Relaxed point defects in MgHgSi2P4 (I-4)

Each is one defect in a periodic cell, named by the atoms that it adds and removes. Nearby atoms may have rearranged, and its site needn't be the most stable one. Unless it was free, the lattice is the bulk crystal's, which may come from another functional.

One interstitial Si atom (Hg6Mg6P24Si13, charge +4), loosely relaxed in r2SCAN:
49
Lattice="2.8372 -8.5116 -5.2141 2.8372 8.5116 -5.2141 8.5116 -2.8372 5.2141" pbc="T T T"
Mg 5.691 0.038 -10.366
Hg 5.588 -2.511 -8.007
Hg 5.623 2.807 -7.786
P 10.013 -1.134 -6.531
P 7.148 1.193 -6.522
P 4.229 4.467 -6.47
P 7.173 -4.592 -6.411
P 4.183 -1.147 -6.449
Si 5.51 -5.71 -5.297
Mg 8.481 -2.628 -5.333
Si 5.68 0.049 -5.254
Mg 2.843 2.846 -5.174
Mg 8.501 2.839 -5.199
Mg 2.863 -2.836 -5.146
Si 11.334 0.004 -5.14
Si 8.505 -5.666 -4.892
P 6.837 -7.151 -4.162
P 10.175 -4.207 -4.082
P 6.776 -1.431 -3.957
P 4.622 7.167 -3.961
P 4.47 -4.315 -3.936
P 12.454 -1.489 -3.894
P 4.509 1.426 -3.928
P 10.153 1.466 -3.89
P 6.883 4.267 -3.925
Hg 8.611 -0.207 -2.803
Si 5.634 -2.883 -2.673
Hg 2.803 -0.038 -2.694
Si 5.704 2.844 -2.711
Si 5.752 -8.502 -2.553
Si 11.379 2.826 -2.567
Si 11.286 -2.788 -2.501
Hg 8.54 -5.669 -2.098
P 4.214 -1.741 -1.395
P 1.348 1.604 -1.373
P 7.019 -3.958 -1.268
P 10.027 4.055 -1.277
P 10.004 -7.385 -1.194
P 9.912 -1.648 -1.196
P 7.033 1.766 -1.154
Mg 5.681 -0.224 -0.162
Si 2.855 -2.873 -0.031
Si 8.482 -2.836 0.043
Si 8.682 2.867 0.002
P 9.643 -4.309 1.258
P 7.314 -1.39 1.277
P 9.729 1.418 1.358
Hg 5.719 -2.864 2.614
Si 8.484 -0.003 2.59

One interstitial Si atom (Hg6Mg6P24Si13, charge +3, atomic moments summing to 0.5 μB), relaxed in r2SCAN:
49
Lattice="2.8372 -8.5116 -5.2141 2.8372 8.5116 -5.2141 8.5116 -2.8372 5.2141" pbc="T T T"
Mg 5.686 0.019 -10.372
Hg 5.616 -2.623 -7.951
Hg 5.619 2.821 -7.789
P 7.13 -4.561 -6.479
P 4.193 -1.159 -6.466
P 9.986 -1.136 -6.52
P 7.137 1.189 -6.521
P 4.222 4.488 -6.473
Si 5.536 -5.693 -5.263
Mg 8.499 -2.678 -5.29
Si 5.681 0.03 -5.257
Si 11.342 0.007 -5.155
Mg 2.839 2.838 -5.204
Mg 8.504 2.828 -5.206
Mg 2.854 -2.824 -5.147
Si 8.503 -5.686 -4.982
P 6.843 -7.115 -4.081
P 10.155 -4.253 -4.004
P 6.789 -1.439 -3.957
P 4.501 1.422 -3.956
P 4.469 -4.29 -3.925
P 12.48 -1.464 -3.905
P 10.165 1.465 -3.905
P 6.882 4.265 -3.944
P 4.59 7.142 -3.947
Hg 8.582 -0.146 -2.76
Si 5.641 -2.867 -2.654
Hg 2.816 -0.014 -2.669
Si 5.697 2.839 -2.727
Si 5.723 -8.51 -2.57
Si 11.364 2.84 -2.571
Si 11.318 -2.799 -2.54
Hg 8.566 -5.645 -2.13
P 4.228 -1.715 -1.367
P 7.021 -3.961 -1.25
P 1.359 1.617 -1.337
P 7.078 1.717 -1.251
P 9.994 4.048 -1.273
P 10.008 -7.382 -1.197
P 9.924 -1.662 -1.232
Mg 5.676 -0.176 -0.118
Si 2.848 -2.86 -0.027
Si 8.493 -2.827 0.037
Si 8.643 2.852 0.012
P 9.65 -4.289 1.276
P 7.325 -1.386 1.282
P 9.722 1.399 1.331
Hg 5.702 -2.847 2.615
Si 8.5 -0.005 2.6

P in place of one Mg atom (Hg6Mg5P25Si12, charge +3), relaxed in r2SCAN:
48
Lattice="2.8372 -8.5116 -5.2141 2.8372 8.5116 -5.2141 8.5116 -2.8372 5.2141" pbc="T T T"
Hg 5.599 -2.86 -7.758
P 7.001 -4.585 -6.498
P 9.826 -1.206 -6.503
P 4.243 4.49 -6.513
P 4.25 -1.185 -6.449
P 7.086 1.229 -6.426
Mg 8.435 -2.9 -5.2
Si 5.669 0.001 -5.173
Mg 2.861 2.827 -5.206
Si 5.619 -5.735 -5.129
Mg 8.507 2.871 -5.116
P 12.662 -1.534 -4.015
P 4.305 7.222 -3.977
P 6.846 -7.146 -3.937
P 4.477 -4.24 -3.933
P 10.184 -4.236 -3.927
P 6.825 -1.458 -3.913
P 10.238 1.386 -3.902
P 4.512 1.45 -3.898
P 6.749 4.351 -3.891
Hg 2.883 -0.073 -2.681
Si 5.619 -8.419 -2.572
Hg 2.878 -5.668 -2.597
Hg 8.468 -5.645 -2.628
Si 5.663 -2.854 -2.582
Si 11.397 -2.911 -2.599
Hg 8.5 -0.057 -2.65
Si 5.667 2.864 -2.577
P 9.924 -7.352 -1.35
P 7.068 -4.034 -1.272
P 4.302 -1.627 -1.263
P 10.016 -1.645 -1.333
P 7.221 1.772 -1.35
P 1.301 1.471 -1.239
P 10.049 4.169 -1.239
Si 8.507 -8.517 -0.106
Si 8.563 -2.851 -0.078
Si 2.8 -2.779 -0.077
Mg 5.758 0.083 -0.068
Mg 11.339 -5.724 -0.041
Si 8.558 2.863 0.091
P 9.722 -4.27 1.22
P 7.356 -1.424 1.184
P 9.702 1.344 1.316
Hg 5.653 -2.727 2.517
Si 8.614 -5.643 2.58
Si 8.433 -0.065 2.587
P 8.504 -2.841 5.205

P in place of one Mg atom (Hg6Mg5P25Si12, charge +1), loosely relaxed in r2SCAN:
48
Lattice="2.8372 -8.5116 -5.2141 2.8372 8.5116 -5.2141 8.5116 -2.8372 5.2141" pbc="T T T"
P 5.753 -0.064 -10.199
Hg 5.569 2.783 -7.964
Hg 5.7 -2.802 -7.844
P 7.067 1.205 -6.573
P 7.021 -4.592 -6.527
P 4.244 -1.142 -6.55
P 9.812 -1.144 -6.499
P 4.27 4.46 -6.509
Mg 8.45 -2.895 -5.251
Si 5.68 0.014 -5.252
Si 5.607 -5.752 -5.18
Si 11.188 0.12 -5.207
Mg 2.858 2.851 -5.156
P 12.401 -1.388 -4.115
P 4.541 7.03 -4.091
P 6.84 -7.146 -3.956
P 4.481 -4.254 -3.962
P 6.848 -1.432 -3.971
P 10.17 -4.207 -3.924
P 4.541 1.429 -3.905
P 6.906 4.228 -3.866
P 10.099 1.562 -3.848
Si 5.617 -8.509 -2.659
Si 5.698 -2.85 -2.654
Hg 2.872 -0.067 -2.651
Hg 8.498 -5.67 -2.646
Si 11.349 -2.783 -2.641
Hg 8.484 -0.021 -2.609
Si 5.71 2.824 -2.571
P 9.878 -7.338 -1.28
P 7.091 -4.005 -1.321
P 4.338 -1.69 -1.303
P 9.98 -1.624 -1.274
P 1.268 1.445 -1.201
P 7.187 1.746 -1.247
P 10.133 4.192 -1.131
Mg 5.656 -5.655 -0.054
Mg 11.365 -5.684 -0.079
Si 2.949 -2.929 -0.056
Si 8.533 -2.838 -0.033
Mg 5.727 0.033 -0.043
Si 8.58 2.885 0.125
P 9.716 -4.279 1.236
P 7.324 -1.427 1.249
P 9.676 1.349 1.385
Si 8.599 -5.61 2.654
Hg 5.683 -2.755 2.656
Si 8.404 -0.076 2.673

P in place of one Hg atom (Hg5Mg6P25Si12, charge +1), loosely relaxed in r2SCAN:
48
Lattice="2.8372 -8.5116 -5.2141 2.8372 8.5116 -5.2141 8.5116 -2.8372 5.2141" pbc="T T T"
Mg 5.74 0.02 -10.33
Hg 5.677 -2.87 -7.827
Si 8.636 -0.125 -7.806
P 5.638 2.906 -7.608
P 7.142 1.06 -6.67
P 4.186 4.538 -6.685
P 4.249 -1.212 -6.457
P 7.064 -4.525 -6.424
P 10.013 -1.229 -6.407
Si 5.708 -0.019 -5.252
Mg 8.445 2.781 -5.306
Si 5.619 -5.788 -5.182
Mg 8.516 -2.861 -5.179
P 4.529 1.449 -3.989
P 10.128 1.468 -3.964
P 6.816 4.212 -3.965
P 6.88 -7.163 -3.927
P 10.274 -4.154 -3.921
P 6.779 -1.512 -3.944
P 4.549 7.044 -3.919
P 4.322 -4.415 -3.815
P 12.72 -1.228 -3.749
Hg 2.838 0.007 -2.72
Hg 8.519 -5.622 -2.643
Si 5.594 -2.878 -2.566
Hg 8.465 -0.008 -2.632
Si 5.643 2.843 -2.593
Si 11.422 -2.793 -2.515
P 9.973 -7.307 -1.324
P 7.047 -4.018 -1.297
P 4.232 -1.653 -1.307
P 9.943 -1.631 -1.296
P 1.388 1.613 -1.325
P 7.082 1.702 -1.29
P 9.959 4.083 -1.246
Si 2.82 -2.871 -0.06
Mg 5.692 0.001 -0.056
Si 8.58 -8.422 0.033
Mg 11.308 -5.684 0.038
Si 8.486 -2.806 -0.039
Mg 11.356 0.032 -0.036
Si 8.529 2.87 -0.002
P 9.629 -4.247 1.233
P 7.33 -1.385 1.25
P 9.687 1.404 1.263
Si 8.418 -5.581 2.561
Hg 5.673 -2.851 2.581
Si 8.519 -0.006 2.588

Mg in place of one P atom (Hg6Mg7P23Si12, charge +1), relaxed in r2SCAN:
48
Lattice="2.8372 -8.5116 -5.2141 2.8372 8.5116 -5.2141 8.5116 -2.8372 5.2141" pbc="T T T"
Si 8.363 -0.056 -7.869
Hg 5.723 -2.866 -7.751
P 7.178 -4.561 -6.493
P 4.251 -1.175 -6.466
P 9.804 -1.144 -6.468
P 7.013 1.198 -6.52
P 4.156 4.56 -6.529
Si 5.667 -5.634 -5.202
Mg 8.446 -2.855 -5.2
Mg 2.812 -2.79 -5.158
Si 5.645 0.022 -5.156
Mg 2.851 2.872 -5.169
Mg 2.828 8.453 -5.2
Si 11.302 -0.021 -5.141
Mg 7.441 3.873 -4.444
P 4.507 7.003 -3.996
P 4.496 -4.188 -3.923
P 10.196 -4.176 -3.94
P 12.491 -1.478 -3.919
P 6.851 -1.422 -3.913
P 10.067 1.44 -3.934
P 4.58 1.535 -3.915
P 6.76 -7.066 -3.81
Hg 2.743 -5.582 -2.672
Hg 2.777 0.201 -2.711
Hg 8.625 -5.527 -2.6
Si 5.6 -2.733 -2.59
Si 11.345 -2.827 -2.526
Hg 8.434 0.013 -2.513
Si 5.883 2.812 -2.536
P 4.172 -1.487 -1.419
P 9.863 3.95 -1.287
P 9.887 -7.315 -1.202
P 9.925 -1.652 -1.229
P 1.343 1.691 -1.222
P 6.844 -3.921 -1.088
P 7.014 1.534 -1.074
Mg 6.515 -6.426 -1.038
Si 2.932 -2.849 -0.156
Si 8.469 -2.806 0.049
Mg 5.535 -0.054 0.131
Si 8.474 2.766 0.065
P 9.626 -4.226 1.303
P 7.326 -1.355 1.329
P 9.682 1.414 1.369
Si 8.447 -5.657 2.558
Si 8.481 0.049 2.678
Hg 5.819 -2.663 2.889

Mg in place of one P atom (Hg6Mg7P23Si12, charge +3), loosely relaxed in r2SCAN:
48
Lattice="2.8372 -8.5116 -5.2141 2.8372 8.5116 -5.2141 8.5116 -2.8372 5.2141" pbc="T T T"
Hg 5.6 -2.983 -7.721
P 9.852 -1.265 -6.584
P 4.265 4.486 -6.615
P 4.272 -1.226 -6.507
P 7.1 1.181 -6.471
Si 11.348 -0.07 -5.274
Si 5.674 -5.674 -5.241
Mg 14.141 -2.842 -5.225
Si 5.693 -0.061 -5.225
Mg 2.893 2.811 -5.217
Mg 8.519 -2.894 -5.082
Mg 8.458 2.84 -5.135
P 4.497 -4.229 -3.997
P 10.13 1.359 -4.006
P 6.84 -7.058 -3.923
P 10.211 -4.295 -3.908
P 6.874 -1.458 -3.926
P 12.492 -1.47 -3.942
P 4.557 1.392 -3.941
P 4.495 7.084 -3.921
Mg 6.125 5.284 -3.051
Hg 2.894 -5.741 -2.739
Si 5.713 -2.888 -2.674
Hg 2.824 0.013 -2.681
Si 11.315 2.753 -2.712
Si 5.679 -8.434 -2.623
Hg 8.503 -5.657 -2.565
Si 11.381 -2.892 -2.598
Hg 8.585 -0.095 -2.596
Si 5.804 2.708 -2.609
P 9.933 -7.391 -1.317
P 10.011 -1.717 -1.271
P 4.419 -1.642 -1.296
P 1.419 1.623 -1.282
P 7.153 1.552 -1.267
P 4.392 3.933 -1.298
P 9.976 3.885 -1.282
P 7.023 -4.029 -1.234
Si 2.56 -2.372 -0.528
Mg 11.306 -5.692 -0.04
Si 8.534 -2.855 -0.033
Si 8.505 2.769 0.027
Mg 5.669 0.076 0.067
P 7.401 -1.351 1.195
P 9.655 -4.305 1.267
P 9.718 1.341 1.263
Si 8.548 -0.017 2.614
Hg 6.089 -2.773 2.727

Mg in place of one P atom (Hg6Mg7P23Si12, charge +5), loosely relaxed in r2SCAN:
48
Lattice="2.8372 -8.5116 -5.2141 2.8372 8.5116 -5.2141 8.5116 -2.8372 5.2141" pbc="T T T"
Hg 5.518 -2.933 -7.762
P 4.283 4.513 -6.654
P 9.855 -1.274 -6.562
P 7.081 1.148 -6.554
P 4.26 -1.221 -6.466
P 7.173 -4.543 -6.448
Si 11.4 -0.107 -5.26
Mg 2.885 2.886 -5.254
Si 5.707 -0.047 -5.237
Si 5.612 -5.681 -5.148
Mg 8.539 -2.867 -4.969
P 4.468 -4.205 -3.956
P 12.544 -1.523 -3.963
P 10.18 1.306 -4.001
P 4.521 1.422 -3.976
P 6.851 -7.061 -3.913
P 10.212 -4.296 -3.872
P 6.849 -1.434 -3.933
P 4.551 6.986 -3.926
Si 5.685 -8.482 -2.654
Hg 2.846 -5.738 -2.747
Si 5.69 -2.846 -2.675
Hg 8.642 -0.197 -2.681
Hg 2.719 0.023 -2.665
Mg 6.014 5.261 -2.74
Si 11.403 -2.897 -2.59
Hg 8.495 -5.64 -2.531
Si 5.5 2.405 -2.286
P 7.285 1.617 -1.393
P 9.918 -7.388 -1.317
P 7.046 -3.944 -1.269
P 10.056 -1.696 -1.266
P 4.418 -1.565 -1.327
P 1.41 1.666 -1.266
P 9.967 3.905 -1.332
Si 2.589 -2.354 -0.571
Mg 5.903 -5.872 -0.263
Mg 11.287 -5.7 -0.042
Si 8.546 -2.807 -0.044
Mg 5.714 0.114 0.049
Mg 11.361 5.614 -0.033
Si 8.528 2.832 0.053
P 9.638 -4.288 1.219
P 7.412 -1.317 1.198
P 9.709 1.349 1.244
Si 8.484 -5.735 2.469
Si 8.54 0.016 2.616
Hg 6.077 -2.715 2.73

Mg in place of one P atom (Hg6Mg7P23Si12, charge -1), loosely relaxed in r2SCAN:
48
Lattice="2.8372 -8.5116 -5.2141 2.8372 8.5116 -5.2141 8.5116 -2.8372 5.2141" pbc="T T T"
Mg 5.678 -0.045 -10.379
Hg 5.77 -2.856 -7.829
Hg 5.637 2.829 -7.835
Si 8.506 0.08 -7.733
P 9.924 -1.198 -6.562
P 4.159 4.532 -6.615
P 4.296 -1.177 -6.528
P 7.218 -4.61 -6.45
P 7.112 1.31 -6.387
Si 5.677 -5.654 -5.169
Si 5.682 0.029 -5.223
Si 11.263 0.039 -5.227
Mg 2.883 2.852 -5.217
Mg 8.564 -2.843 -5.127
Mg 8.037 3.357 -4.846
P 10.021 1.553 -4.057
P 6.889 -1.412 -3.974
P 12.471 -1.416 -3.962
P 6.838 -7.08 -3.878
P 10.211 -4.287 -3.897
P 4.501 -4.203 -3.938
P 4.512 1.42 -3.928
P 4.647 7.089 -3.944
Mg 6.062 5.094 -3.057
Hg 2.729 0.061 -2.755
Si 5.687 -2.766 -2.651
Si 11.258 2.835 -2.673
Si 11.38 -2.848 -2.615
Hg 8.566 0.035 -2.611
Hg 8.447 -5.606 -2.539
Si 5.804 2.623 -2.517
P 4.259 -1.533 -1.456
P 9.929 -7.327 -1.264
P 9.989 -1.678 -1.298
P 6.964 -3.963 -1.224
P 1.411 1.652 -1.218
P 9.972 3.96 -1.215
P 7.087 1.455 -1.083
Si 2.972 -2.945 -0.325
Mg 11.349 -5.649 -0.014
Si 8.505 -2.798 -0.027
Si 8.543 2.765 0.039
Mg 5.605 -0.148 0.176
P 9.621 -4.285 1.23
P 7.451 -1.38 1.338
P 9.741 1.386 1.355
Hg 5.775 -3.113 2.232
Si 8.551 0.007 2.678

Mg in place of one P atom (Hg6Mg7P23Si12, charge -3), loosely relaxed in r2SCAN:
48
Lattice="2.8372 -8.5116 -5.2141 2.8372 8.5116 -5.2141 8.5116 -2.8372 5.2141" pbc="T T T"
Si 8.477 0.03 -7.808
Hg 5.767 -2.909 -7.659
Hg 5.518 2.818 -7.704
P 4.278 -1.199 -6.498
P 9.841 -1.239 -6.542
P 7.115 1.226 -6.476
P 4.148 4.579 -6.51
P 7.142 -4.688 -6.396
Si 11.284 -0.04 -5.252
Si 5.686 0.025 -5.217
Mg 2.926 2.836 -5.155
Si 5.568 -5.529 -5.1
Mg 8.436 -2.942 -5.05
Mg 8.246 3.051 -4.966
P 12.484 -1.467 -3.958
P 10.129 1.459 -4.047
P 4.588 7.087 -3.986
P 6.763 -7.063 -3.919
P 10.225 -4.315 -3.904
P 6.864 -1.4 -3.907
P 4.672 1.511 -3.939
P 4.361 -4.177 -3.801
Si 6.436 2.716 -3.102
Mg 5.841 5.146 -2.803
Hg 2.843 0.218 -2.707
Si 11.286 2.835 -2.651
Hg 8.417 -5.649 -2.587
Si 11.382 -2.889 -2.607
Si 5.628 -2.736 -2.595
Hg 8.631 -0.002 -2.545
P 4.22 -1.513 -1.382
P 9.908 -7.347 -1.285
P 10.031 -1.711 -1.25
P 9.939 3.993 -1.287
P 6.98 -3.959 -1.239
P 7.143 1.579 -1.245
P 1.36 1.707 -1.193
Si 3.001 -2.952 -0.157
Mg 11.287 -5.641 0.018
Si 8.488 -2.782 0.001
Mg 5.631 0.042 0.032
Si 8.576 2.763 -0.008
Mg 11.341 5.616 0.001
P 9.636 -4.216 1.297
P 7.385 -1.32 1.285
P 9.755 1.407 1.349
Hg 5.628 -3.164 2.05
Si 8.535 0.023 2.629

Mg in place of one P atom (Hg6Mg7P23Si12, charge +2, atomic moments summing to 0.5 μB), relaxed in r2SCAN:
48
Lattice="2.8372 -8.5116 -5.2141 2.8372 8.5116 -5.2141 8.5116 -2.8372 5.2141" pbc="T T T"
Si 8.377 -0.045 -7.857
Hg 5.672 -2.866 -7.741
P 7.158 -4.535 -6.498
P 4.245 -1.172 -6.455
P 9.813 -1.15 -6.47
P 7.03 1.208 -6.496
P 4.168 4.521 -6.516
Si 5.661 -5.633 -5.203
Mg 2.806 -2.788 -5.158
Mg 8.453 -2.849 -5.195
Si 5.661 0.001 -5.156
Mg 2.826 2.858 -5.153
Si 11.308 -0.025 -5.14
Mg 7.511 3.87 -4.504
P 4.476 7.017 -3.956
P 4.49 -4.194 -3.928
P 10.196 -4.165 -3.936
P 12.491 -1.473 -3.908
P 6.856 -1.432 -3.901
P 10.079 1.438 -3.921
P 4.555 1.486 -3.9
P 6.764 -7.058 -3.816
Hg 2.768 -5.609 -2.678
Hg 2.744 0.159 -2.671
Hg 8.648 -5.55 -2.618
Si 5.617 -2.769 -2.599
Si 5.791 2.804 -2.553
Si 11.289 2.844 -2.636
Si 11.346 -2.823 -2.518
Hg 8.459 -0.007 -2.528
P 4.2 -1.536 -1.384
P 9.871 3.971 -1.294
P 9.89 -7.315 -1.197
P 9.921 -1.658 -1.222
P 1.343 1.697 -1.226
P 6.855 -3.937 -1.086
P 7.051 1.587 -1.148
Mg 6.554 -6.443 -1.037
Si 2.846 -2.796 -0.141
Mg 11.33 5.633 0.02
Si 8.465 -2.805 0.055
Mg 5.55 0.005 0.089
Si 8.479 2.803 0.059
P 9.618 -4.239 1.314
P 7.316 -1.325 1.299
P 9.668 1.423 1.356
Si 8.475 0.058 2.671
Hg 5.844 -2.635 2.869

Mg in place of one P atom (Hg6Mg7P23Si12, charge -2, atomic moments summing to 0.4 μB), loosely relaxed in r2SCAN:
48
Lattice="2.8372 -8.5116 -5.2141 2.8372 8.5116 -5.2141 8.5116 -2.8372 5.2141" pbc="T T T"
Mg 5.673 -0.035 -10.382
Hg 5.831 -2.879 -7.81
Si 8.48 0.09 -7.758
Hg 5.609 2.808 -7.792
P 4.152 4.525 -6.586
P 4.313 -1.199 -6.533
P 9.888 -1.181 -6.542
P 7.126 1.306 -6.376
Si 5.664 -5.621 -5.163
Si 5.697 0.018 -5.226
Si 11.266 0.037 -5.222
Mg 2.885 2.826 -5.205
Mg 8.552 -2.885 -5.133
Mg 7.919 3.335 -4.767
P 10.028 1.546 -4.064
P 6.888 -1.437 -3.968
P 12.464 -1.43 -3.961
P 4.648 7.116 -3.989
P 6.819 -7.075 -3.892
P 10.211 -4.304 -3.886
P 4.462 -4.211 -3.905
P 4.549 1.424 -3.938
Mg 6.049 5.21 -2.982
Hg 2.739 0.109 -2.755
Si 5.972 2.668 -2.694
Si 11.261 2.822 -2.666
Si 11.387 -2.871 -2.614
Si 5.669 -2.773 -2.634
Hg 8.581 0.022 -2.618
Hg 8.41 -5.611 -2.529
P 4.238 -1.536 -1.449
P 9.929 -7.327 -1.271
P 9.99 -1.702 -1.298
P 4.436 3.843 -1.287
P 6.931 -3.98 -1.195
P 1.396 1.671 -1.207
P 9.974 3.958 -1.215
P 7.098 1.483 -1.124
Si 2.987 -2.975 -0.295
Mg 11.342 -5.649 -0.005
Si 8.491 -2.808 -0.024
Si 8.547 2.759 0.035
Mg 5.604 -0.105 0.138
P 9.621 -4.276 1.249
P 7.444 -1.356 1.318
P 9.759 1.394 1.353
Hg 5.782 -3.115 2.217
Si 8.554 0.021 2.664

Hg in place of one P atom (Hg7Mg6P23Si12, charge +1), relaxed in r2SCAN:
48
Lattice="2.8372 -8.5116 -5.2141 2.8372 8.5116 -5.2141 8.5116 -2.8372 5.2141" pbc="T T T"
Hg 5.767 -2.902 -7.802
Si 8.471 0.006 -7.836
P 4.221 4.594 -6.563
P 4.297 -1.199 -6.516
P 9.849 -1.192 -6.501
P 7.061 1.203 -6.534
P 7.144 -4.611 -6.426
Si 5.633 -5.69 -5.18
Mg 8.526 -2.913 -5.2
Si 5.691 0.003 -5.219
Si 11.321 -0.015 -5.227
Mg 2.919 2.888 -5.204
P 12.491 -1.457 -3.95
P 6.896 -1.437 -3.99
P 4.531 7.091 -3.978
P 6.807 -7.101 -3.891
P 10.201 -4.27 -3.902
P 4.49 -4.211 -3.937
P 10.131 1.411 -3.946
P 4.588 1.479 -3.937
Hg 6.545 4.275 -3.901
Hg 2.728 0.164 -2.782
Hg 2.761 -5.626 -2.68
Si 5.675 -2.765 -2.67
Hg 8.471 -5.646 -2.6
Si 11.379 -2.862 -2.584
Hg 8.524 -0.06 -2.592
Si 5.755 2.585 -2.329
P 4.295 -1.439 -1.512
P 9.912 -7.337 -1.28
P 7.041 -3.914 -1.292
P 10.021 -1.655 -1.256
P 9.909 3.923 -1.286
P 1.355 1.647 -1.248
P 7.135 1.433 -1.058
Si 2.887 -2.61 -0.306
Mg 5.802 -5.746 -0.177
Mg 11.349 -5.668 -0.03
Si 8.534 -2.804 -0.022
Mg 11.317 5.629 0.015
Mg 5.599 -0.094 0.149
Si 8.525 2.761 0.081
P 9.652 -4.273 1.227
P 7.386 -1.406 1.302
P 9.736 1.368 1.344
Si 8.476 -5.672 2.532
Si 8.509 0.012 2.65
Hg 5.895 -2.698 2.865

Hg in place of one P atom (Hg7Mg6P23Si12, charge +3), relaxed in r2SCAN:
48
Lattice="2.8372 -8.5116 -5.2141 2.8372 8.5116 -5.2141 8.5116 -2.8372 5.2141" pbc="T T T"
Hg 5.648 -2.895 -7.796
P 4.256 4.532 -6.572
P 7.127 -4.554 -6.455
P 4.268 -1.204 -6.488
P 9.884 -1.206 -6.52
P 7.084 1.181 -6.505
Si 5.629 -5.679 -5.186
Mg 8.543 -2.884 -5.197
Mg 14.164 -2.86 -5.181
Si 5.709 -0.047 -5.22
Si 11.353 -0.036 -5.235
Mg 2.878 2.88 -5.199
P 6.884 -1.469 -3.959
P 6.82 -7.072 -3.902
P 4.478 -4.218 -3.949
P 10.18 -4.248 -3.888
P 12.502 -1.464 -3.928
P 4.542 1.408 -3.935
P 10.165 1.372 -3.93
Hg 6.641 4.374 -3.874
P 4.507 7.082 -3.897
Hg 2.831 -5.697 -2.7
Si 5.687 -2.839 -2.666
Hg 2.697 0.087 -2.693
Si 5.678 -8.486 -2.609
Hg 8.497 -5.657 -2.579
Si 11.377 -2.862 -2.574
Hg 8.579 -0.139 -2.643
Si 5.573 2.522 -2.325
P 4.344 -1.543 -1.396
P 9.924 -7.339 -1.279
P 7.053 -3.954 -1.272
P 1.366 1.659 -1.255
P 9.935 3.956 -1.285
P 10.019 -1.671 -1.239
P 7.207 1.564 -1.248
Si 2.68 -2.478 -0.351
Mg 5.845 -5.798 -0.153
Mg 11.321 -5.668 -0.015
Si 8.523 -2.804 -0.019
Mg 5.639 0.044 0.074
Si 8.511 2.838 0.076
P 7.378 -1.336 1.233
P 9.632 -4.285 1.255
P 9.704 1.384 1.296
Si 8.469 -5.692 2.553
Si 8.509 0.031 2.635
Hg 5.971 -2.655 2.816

Hg in place of one P atom (Hg7Mg6P23Si12, charge -1), loosely relaxed in r2SCAN:
48
Lattice="2.8372 -8.5116 -5.2141 2.8372 8.5116 -5.2141 8.5116 -2.8372 5.2141" pbc="T T T"
Hg 5.785 -2.859 -7.798
Hg 5.602 2.875 -7.777
Si 8.498 0.057 -7.731
P 9.962 -1.197 -6.577
P 4.163 4.615 -6.579
P 4.282 -1.152 -6.519
P 7.105 -4.582 -6.379
P 7.105 1.296 -6.392
Mg 8.556 -2.837 -5.257
Mg 2.838 -2.785 -5.216
Mg 14.139 -2.831 -5.168
Si 5.658 0.045 -5.193
Si 11.302 0.021 -5.236
Mg 2.911 2.921 -5.176
Si 5.621 -5.654 -5.122
P 6.864 -1.425 -3.988
P 10.093 1.442 -3.97
P 4.455 -4.19 -3.888
P 10.196 -4.229 -3.917
P 12.484 -1.395 -3.928
P 4.447 1.391 -3.885
P 4.516 7.189 -3.9
P 6.804 -7.068 -3.847
Hg 6.449 4.28 -3.833
Hg 2.669 0.036 -2.735
Hg 8.504 -5.624 -2.594
Si 11.368 -2.817 -2.596
Si 5.653 -2.748 -2.632
Hg 8.477 0.002 -2.581
Si 11.243 2.853 -2.649
Si 5.615 2.581 -2.356
P 4.256 -1.483 -1.401
P 9.945 -7.305 -1.255
P 7.068 -3.895 -1.308
P 10.01 -1.614 -1.269
P 1.381 1.666 -1.21
P 9.955 3.972 -1.199
P 7.059 1.475 -1.047
Si 2.78 -2.657 -0.226
Si 8.533 -2.75 -0.018
Mg 5.727 -5.461 0.103
Si 8.527 2.797 0.058
Mg 5.601 -0.117 0.233
P 9.586 -4.29 1.221
P 7.452 -1.365 1.351
P 9.729 1.422 1.368
Hg 5.789 -3.01 2.355
Si 8.553 0.032 2.677

Hg in place of one P atom (Hg7Mg6P23Si12, charge -3), relaxed in r2SCAN:
48
Lattice="2.8372 -8.5116 -5.2141 2.8372 8.5116 -5.2141 8.5116 -2.8372 5.2141" pbc="T T T"
Hg 5.912 -2.884 -7.756
Si 8.464 -0.019 -7.781
Hg 5.625 2.885 -7.701
P 9.967 -1.193 -6.595
P 4.165 4.615 -6.575
P 4.312 -1.154 -6.54
P 7.139 1.245 -6.434
P 7.159 -4.635 -6.347
Mg 8.598 -2.849 -5.28
Mg 14.087 -2.823 -5.245
Si 5.684 0.043 -5.194
Mg 2.968 2.907 -5.164
Si 5.615 -5.661 -5.112
Hg 6.54 3.983 -4.1
P 6.878 -1.448 -3.994
P 10.122 1.422 -4.007
P 4.458 7.218 -3.994
P 6.781 -7.111 -3.865
P 4.44 -4.183 -3.896
P 10.252 -4.237 -3.936
P 12.499 -1.382 -3.94
P 4.475 1.372 -3.857
Hg 8.529 -5.677 -2.653
Hg 2.719 -0.029 -2.738
Si 11.245 2.833 -2.669
Si 5.665 -2.771 -2.621
Si 11.405 -2.815 -2.616
Hg 8.49 0.015 -2.589
Si 5.674 2.606 -2.372
P 7.142 -3.913 -1.36
P 4.259 -1.555 -1.356
P 9.979 -7.331 -1.294
P 10.044 -1.607 -1.28
P 9.902 3.975 -1.289
P 1.401 1.657 -1.234
P 7.061 1.463 -1.023
Si 2.778 -2.722 -0.122
Si 8.475 -8.498 -0.046
Mg 11.364 -5.626 -0.038
Mg 5.767 -5.542 -0.021
Si 8.563 -2.749 -0.038
Si 8.576 2.778 0.043
Mg 5.602 -0.152 0.245
P 9.601 -4.314 1.201
P 7.482 -1.386 1.345
P 9.79 1.431 1.365
Hg 5.632 -3.008 2.228
Si 8.6 0.023 2.635
